Relaxed structures: In0.1875Ga0.8125Sb/In0.25Al0.75As0.5Sb0.5 on InAs0.875Sb0.125(001)

Each layer is strained to the substrate's lattice, and an alloy is one quasirandom cell.

Bulk In0.25Al0.75As0.5Sb0.5, strained in its (001) plane (12 Al, 8 As, 4 In and 8 Sb atoms), relaxed in r2SCAN+rVV10:
32
Lattice="8.6847 0 0 0 8.6847 0 0 0 11.7159" pbc="T T T"
Al 4.34 4.381 0.536
Al 0.015 4.529 0.626
Al 4.429 8.633 0.633
In 8.594 8.526 0.756
Sb 6.485 4.471 2.092
Sb 2.21 4.398 2.16
As 6.365 8.544 2.153
Sb 2.29 8.656 2.239
In 6.49 2.077 3.575
Al 2.185 2.197 3.7
Al 6.37 6.615 3.675
Al 2.312 6.51 3.791
Sb 8.649 6.545 5.117
As 4.382 6.542 5.174
Sb 0.034 2.135 5.271
Sb 4.3 2.157 5.298
Al 4.452 4.503 6.587
Al 8.558 4.396 6.679
Al 4.345 8.529 6.687
Al 0.006 8.615 6.781
Sb 2.203 4.456 8.027
As 6.465 4.48 8.031
As 2.206 8.526 8.043
As 6.486 8.55 8.034
In 6.404 2.172 9.399
In 2.299 2.06 9.491
Al 6.488 6.516 9.493
Al 2.196 6.599 9.587
As 8.668 6.47 10.807
As 4.362 6.543 10.904
Sb 8.665 2.229 11.017
As 4.386 2.135 11.091

A superlattice of the two layers (18 Al, 10 As, 20 Ga, 10 In and 38 Sb atoms), relaxed in r2SCAN:
96
Lattice="8.6847 0 0 0 8.6847 0 0 0 36.2922" pbc="T T T"
Ga 4.348 4.452 0.807
Ga 4.326 8.599 0.8
Ga 8.671 4.383 0.875
In 0.016 8.663 0.909
Sb 2.201 4.388 2.362
Sb 6.477 4.37 2.372
Sb 6.384 8.678 2.435
Sb 2.302 8.658 2.47
Ga 2.25 2.205 3.89
Ga 6.431 2.195 3.901
Ga 6.451 6.507 3.936
Ga 2.228 6.494 3.965
Sb 0 2.176 5.287
Sb 8.675 6.518 5.348
Sb 4.338 2.189 5.534
Sb 4.347 6.502 5.555
In 8.683 0.021 7.041
In 8.681 4.329 7.042
Ga 4.342 0.007 7.071
Ga 4.345 4.34 7.069
Sb 2.252 0.004 8.681
Sb 6.432 0.005 8.685
Sb 2.267 4.339 8.661
Sb 6.417 4.337 8.665
Ga 2.222 2.184 10.184
Ga 6.464 2.185 10.188
Ga 2.221 6.501 10.18
Ga 6.465 6.498 10.184
Sb 0.002 2.256 11.621
Sb 0.003 6.424 11.622
Sb 4.342 2.162 11.762
Sb 4.341 6.519 11.77
Ga 0.006 4.337 13.24
In 8.681 8.683 13.236
Ga 4.348 0.005 13.296
Ga 4.337 4.333 13.261
Sb 2.178 4.323 14.786
Sb 6.509 4.333 14.761
Sb 2.244 0.007 14.864
Sb 6.443 0.002 14.88
Ga 6.5 2.204 16.342
Ga 2.207 6.493 16.308
Ga 6.482 6.473 16.318
Ga 2.192 2.178 16.366
Sb 8.676 2.225 17.85
Sb 0.008 6.435 17.766
Sb 4.361 2.163 17.9
Sb 4.337 6.495 17.875
Al 4.329 4.336 19.407
Al 0.022 4.37 19.405
Al 4.416 8.662 19.439
In 8.621 8.63 19.471
Sb 6.509 4.43 20.892
As 6.398 8.565 20.902
Sb 2.185 4.35 20.98
Sb 2.275 8.68 21.028
In 6.493 2.055 22.388
Al 6.397 6.619 22.418
Al 2.185 2.181 22.531
Al 2.293 6.508 22.548
As 4.387 6.541 23.905
Sb 8.649 6.547 23.889
Sb 0.032 2.131 24.077
Sb 4.305 2.151 24.099
Al 4.454 4.514 25.346
Al 4.347 8.513 25.445
Al 8.556 4.402 25.453
Al 0.005 8.607 25.555
Sb 2.205 4.461 26.789
As 6.463 4.484 26.791
As 2.208 8.521 26.794
As 6.485 8.545 26.785
In 6.408 2.167 28.146
In 2.297 2.053 28.241
Al 6.488 6.522 28.237
Al 2.197 6.607 28.337
As 8.664 6.482 29.542
As 4.367 6.56 29.632
As 4.389 2.124 29.831
Sb 8.662 2.226 29.77
Al 4.342 4.392 30.942
Al 0.012 4.544 31.067
Al 4.438 8.627 31.103
In 8.579 8.52 31.228
Sb 6.466 4.497 32.501
Sb 2.228 4.427 32.556
As 6.36 8.537 32.653
Sb 2.288 8.645 32.689
In 6.48 2.127 33.996
Al 2.194 2.229 34.067
Al 2.328 6.497 34.237
Al 6.34 6.577 34.157
Sb 8.66 6.451 35.532
Sb 0.061 2.256 35.613
Sb 4.273 2.19 35.689
As 4.355 6.521 35.676
